Relaxed structures from a DFT study of BCl3 adsorbed on bare Si(100), with buckled dimers (p(2×2))

They can include metastable forms and reference structures, such as a clean host or a free molecule. Learned potentials proposed many of the starting structures, and made any amorphous part.

A slab (BCl3H16Si56), relaxed in r2SCAN+rVV10 with the first 32 atoms held:
76
Lattice="10.8715 0 0 0 10.8715 0 0 0 30" pbc="T T F"
H 0.814 0.797 5.007
H 6.227 0.815 5
H 1.92 1.904 5.007
H 7.338 1.927 5
H 3.515 3.532 5.007
H 8.969 3.509 5
H 4.622 4.638 5.007
H 10.08 4.62 5
H 6.25 6.233 5.007
H 0.791 6.251 5
H 7.356 7.339 5.007
H 1.903 7.362 5
H 3.533 8.945 5
H 8.951 8.968 5.007
H 4.644 10.056 5
H 10.057 10.074 5.007
Si 0 0 5.929
Si 5.436 0 5.929
Si 2.718 2.718 5.929
Si 8.154 2.718 5.929
Si 0 5.436 5.929
Si 5.436 5.436 5.929
Si 2.718 8.154 5.929
Si 8.154 8.154 5.929
Si 4.077 1.359 7.287
Si 9.513 1.359 7.287
Si 1.359 4.077 7.287
Si 6.795 4.077 7.287
Si 4.077 6.795 7.287
Si 9.513 6.795 7.287
Si 1.359 9.513 7.287
Si 6.795 9.513 7.287
Si 8.141 0.008 8.641
Si 5.479 2.683 8.64
Si 10.83 2.76 8.644
Si 8.172 5.418 8.642
Si 0.038 8.11 8.64
Si 5.391 8.195 8.641
Si 2.722 10.866 8.644
Si 2.719 5.446 8.653
Si 1.346 1.39 9.914
Si 4.111 4.056 9.93
Si 6.771 6.799 9.893
Si 9.531 9.494 9.909
Si 6.813 1.344 10.08
Si 9.5 4.094 10.101
Si 1.371 6.775 10.086
Si 4.05 9.532 10.089
Si 10.869 0.001 11.236
Si 2.707 2.736 11.246
Si 8.144 8.135 11.215
Si 5.457 5.453 11.258
Si 5.404 0.037 11.475
Si 8.159 2.702 11.494
Si 0.028 5.417 11.505
Si 2.693 8.165 11.488
Si 4.109 6.71 12.704
Si 9.53 6.926 12.729
Si 6.815 9.448 12.69
Si 9.671 1.377 12.77
Si 4.067 1.521 12.769
Si 1.424 3.958 12.77
Si 6.641 4.006 12.782
Si 1.205 9.52 12.764
Si 2.013 0.716 13.486
Si 7.567 5.975 13.51
Si 8.879 10.186 13.489
Si 3.258 4.891 13.937
Si 5.914 7.641 13.903
Si 0.46 2.302 14.191
Si 4.961 3.166 14.236
Si 10.416 8.586 14.198
Cl 2.67 5.621 15.807
B 5.445 8.118 15.794
Cl 4.321 9.438 16.045
Cl 6.124 7.286 17.162

A slab (BCl3H16Si56), relaxed in r2SCAN+rVV10 with the first 32 atoms held:
76
Lattice="10.8715 0 0 0 10.8715 0 0 0 30" pbc="T T F"
H 0.814 0.797 5.007
H 6.227 0.815 5
H 1.92 1.904 5.007
H 7.338 1.927 5
H 3.515 3.532 5.007
H 8.969 3.509 5
H 4.622 4.638 5.007
H 10.08 4.62 5
H 6.25 6.233 5.007
H 0.791 6.251 5
H 7.356 7.339 5.007
H 1.903 7.362 5
H 3.533 8.945 5
H 8.951 8.968 5.007
H 4.644 10.056 5
H 10.057 10.074 5.007
Si 0 0 5.929
Si 5.436 0 5.929
Si 2.718 2.718 5.929
Si 8.154 2.718 5.929
Si 0 5.436 5.929
Si 5.436 5.436 5.929
Si 2.718 8.154 5.929
Si 8.154 8.154 5.929
Si 4.077 1.359 7.287
Si 9.513 1.359 7.287
Si 1.359 4.077 7.287
Si 6.795 4.077 7.287
Si 4.077 6.795 7.287
Si 9.513 6.795 7.287
Si 1.359 9.513 7.287
Si 6.795 9.513 7.287
Si 8.143 0.003 8.647
Si 5.482 2.678 8.638
Si 10.827 2.763 8.643
Si 2.714 5.446 8.647
Si 8.172 5.419 8.643
Si 0.038 8.109 8.639
Si 5.39 8.2 8.64
Si 2.721 10.87 8.648
Si 1.331 1.39 9.916
Si 4.106 4.053 9.912
Si 6.78 6.812 9.887
Si 9.532 9.483 9.916
Si 6.816 1.345 10.085
Si 9.499 4.093 10.106
Si 1.372 6.774 10.084
Si 4.054 9.538 10.091
Si 2.722 2.727 11.248
Si 5.457 5.442 11.224
Si 8.141 8.136 11.236
Si 10.864 10.868 11.242
Si 5.421 0.03 11.483
Si 8.165 2.699 11.506
Si 0.021 5.426 11.509
Si 2.688 8.17 11.479
Si 4.156 6.772 12.691
Si 6.812 9.438 12.713
Si 9.667 1.355 12.787
Si 4.075 1.513 12.768
Si 1.369 3.929 12.794
Si 6.657 4.045 12.76
Si 9.545 6.933 12.763
Si 1.21 9.521 12.764
Si 2.037 0.687 13.529
Si 7.553 6.036 13.523
Si 8.861 10.172 13.538
Si 3.424 4.738 13.552
Si 5.891 7.687 13.974
Si 0.451 2.269 14.24
Si 5.01 3.145 14.239
Si 10.445 8.588 14.231
Cl 3.901 9.504 15.43
B 5.228 8.205 15.832
Cl 4.467 6.713 16.595
Cl 6.606 8.934 16.783

A slab (BCl3H16Si56), relaxed in r2SCAN+rVV10 with the first 32 atoms held:
76
Lattice="10.8715 0 0 0 10.8715 0 0 0 30" pbc="T T F"
H 0.814 0.797 5.007
H 6.227 0.815 5
H 1.92 1.904 5.007
H 7.338 1.927 5
H 3.515 3.532 5.007
H 8.969 3.509 5
H 4.622 4.638 5.007
H 10.08 4.62 5
H 6.25 6.233 5.007
H 0.791 6.251 5
H 7.356 7.339 5.007
H 1.903 7.362 5
H 3.533 8.945 5
H 8.951 8.968 5.007
H 4.644 10.056 5
H 10.057 10.074 5.007
Si 0 0 5.929
Si 5.436 0 5.929
Si 2.718 2.718 5.929
Si 8.154 2.718 5.929
Si 0 5.436 5.929
Si 5.436 5.436 5.929
Si 2.718 8.154 5.929
Si 8.154 8.154 5.929
Si 4.077 1.359 7.287
Si 9.513 1.359 7.287
Si 1.359 4.077 7.287
Si 6.795 4.077 7.287
Si 4.077 6.795 7.287
Si 9.513 6.795 7.287
Si 1.359 9.513 7.287
Si 6.795 9.513 7.287
Si 8.147 0.013 8.641
Si 5.472 2.675 8.64
Si 10.831 2.763 8.642
Si 8.16 5.432 8.644
Si 0.045 8.117 8.641
Si 5.395 8.195 8.643
Si 2.736 10.854 8.642
Si 2.709 5.435 8.653
Si 1.356 1.383 9.894
Si 4.101 4.044 9.929
Si 6.766 6.81 9.914
Si 9.533 9.496 9.91
Si 6.811 1.341 10.081
Si 9.494 4.104 10.089
Si 1.38 6.783 10.086
Si 4.06 9.525 10.101
Si 0.02 0.012 11.217
Si 5.421 5.447 11.246
Si 8.155 8.157 11.236
Si 2.704 2.698 11.256
Si 8.119 2.749 11.476
Si 10.861 5.46 11.488
Si 2.738 8.126 11.506
Si 5.453 10.866 11.494
Si 9.579 1.34 12.694
Si 1.445 4.044 12.703
Si 1.228 9.494 12.731
Si 4.146 1.51 12.779
Si 6.634 4.085 12.77
Si 4.198 6.731 12.77
Si 9.506 6.947 12.764
Si 6.779 9.354 12.77
Si 2.18 0.584 13.512
Si 7.438 6.14 13.487
Si 8.841 10.147 13.491
Si 0.517 2.24 13.906
Si 3.265 4.896 13.934
Si 4.989 3.189 14.234
Si 5.854 7.695 14.193
Si 10.439 8.608 14.198
B 0.043 2.716 15.796
Cl 2.537 5.484 15.805
Cl 9.597 3.846 16.039
Cl 0.87 2.044 17.169

A slab (BCl3H16Si56), relaxed in r2SCAN+rVV10 with the first 32 atoms held:
76
Lattice="10.8715 0 0 0 10.8715 0 0 0 30" pbc="T T F"
H 0.814 0.797 5.007
H 6.227 0.815 5
H 1.92 1.904 5.007
H 7.338 1.927 5
H 3.515 3.532 5.007
H 8.969 3.509 5
H 4.622 4.638 5.007
H 10.08 4.62 5
H 6.25 6.233 5.007
H 0.791 6.251 5
H 7.356 7.339 5.007
H 1.903 7.362 5
H 3.533 8.945 5
H 8.951 8.968 5.007
H 4.644 10.056 5
H 10.057 10.074 5.007
Si 0 0 5.929
Si 5.436 0 5.929
Si 2.718 2.718 5.929
Si 8.154 2.718 5.929
Si 0 5.436 5.929
Si 5.436 5.436 5.929
Si 2.718 8.154 5.929
Si 8.154 8.154 5.929
Si 4.077 1.359 7.287
Si 9.513 1.359 7.287
Si 1.359 4.077 7.287
Si 6.795 4.077 7.287
Si 4.077 6.795 7.287
Si 9.513 6.795 7.287
Si 1.359 9.513 7.287
Si 6.795 9.513 7.287
Si 8.148 0.007 8.648
Si 5.48 2.674 8.639
Si 10.833 2.76 8.643
Si 8.165 5.426 8.645
Si 2.699 5.455 8.641
Si 0.045 8.109 8.644
Si 5.394 8.192 8.643
Si 2.728 10.86 8.645
Si 1.343 1.379 9.911
Si 4.092 4.062 9.884
Si 6.775 6.811 9.911
Si 9.538 9.487 9.912
Si 6.814 1.34 10.094
Si 9.502 4.101 10.092
Si 1.374 6.78 10.109
Si 4.053 9.523 10.092
Si 0.001 0.001 11.242
Si 2.703 2.75 11.211
Si 5.404 5.451 11.211
Si 8.153 8.153 11.242
Si 8.17 2.714 11.489
Si 10.869 5.434 11.518
Si 2.72 8.156 11.518
Si 5.441 10.856 11.489
Si 4.019 1.454 12.701
Si 1.393 3.944 12.749
Si 6.7 4.134 12.701
Si 4.21 6.761 12.749
Si 9.662 1.365 12.771
Si 9.517 6.948 12.782
Si 6.788 9.363 12.771
Si 1.206 9.509 12.782
Si 1.962 0.714 13.512
Si 7.439 6.192 13.512
Si 8.847 10.179 13.502
Si 4.901 3.252 13.935
Si 3.187 4.967 13.893
Si 0.43 2.318 14.21
Si 5.836 7.724 14.21
Si 10.418 8.607 14.227
Cl 2.685 5.469 15.849
B 5.321 2.831 15.851
Cl 4.419 1.599 16.698
Cl 6.553 3.733 16.699

A slab (BCl3H16Si56), relaxed in r2SCAN+rVV10 with the first 32 atoms held:
76
Lattice="10.8715 0 0 0 10.8715 0 0 0 30" pbc="T T F"
H 0.814 0.797 5.007
H 6.227 0.815 5
H 1.92 1.904 5.007
H 7.338 1.927 5
H 3.515 3.532 5.007
H 8.969 3.509 5
H 4.622 4.638 5.007
H 10.08 4.62 5
H 6.25 6.233 5.007
H 0.791 6.251 5
H 7.356 7.339 5.007
H 1.903 7.362 5
H 3.533 8.945 5
H 8.951 8.968 5.007
H 4.644 10.056 5
H 10.057 10.074 5.007
Si 0 0 5.929
Si 5.436 0 5.929
Si 2.718 2.718 5.929
Si 8.154 2.718 5.929
Si 0 5.436 5.929
Si 5.436 5.436 5.929
Si 2.718 8.154 5.929
Si 8.154 8.154 5.929
Si 4.077 1.359 7.287
Si 9.513 1.359 7.287
Si 1.359 4.077 7.287
Si 6.795 4.077 7.287
Si 4.077 6.795 7.287
Si 9.513 6.795 7.287
Si 1.359 9.513 7.287
Si 6.795 9.513 7.287
Si 8.143 0.012 8.646
Si 5.478 2.68 8.644
Si 10.827 2.763 8.644
Si 2.708 5.445 8.646
Si 8.173 5.416 8.64
Si 0.039 8.111 8.643
Si 5.393 8.198 8.638
Si 2.724 10.866 8.646
Si 1.334 1.384 9.909
Si 4.098 4.061 9.914
Si 6.78 6.809 9.882
Si 9.53 9.494 9.911
Si 6.82 1.349 10.095
Si 9.498 4.092 10.108
Si 1.369 6.77 10.092
Si 4.057 9.532 10.092
Si 0 0 11.241
Si 2.719 2.716 11.242
Si 5.468 5.424 11.214
Si 8.175 8.115 11.209
Si 5.431 0.013 11.49
Si 8.153 2.718 11.521
Si 0.004 5.436 11.517
Si 2.701 8.161 11.487
Si 4.168 6.744 12.699
Si 6.85 9.405 12.694
Si 9.665 1.361 12.78
Si 4.083 1.507 12.772
Si 1.35 3.917 12.78
Si 6.67 4.122 12.754
Si 9.483 6.925 12.752
Si 1.214 9.511 12.768
Si 2.027 0.694 13.507
Si 3.426 4.681 13.498
Si 8.907 10.153 13.506
Si 7.696 5.911 13.912
Si 5.969 7.6 13.946
Si 0.45 2.262 14.233
Si 5.032 3.158 14.199
Si 10.446 8.559 14.203
B 5.44 8.421 15.694
Cl 8.22 5.381 15.85
Cl 3.753 8.786 16.012
Cl 6.652 8.888 16.856
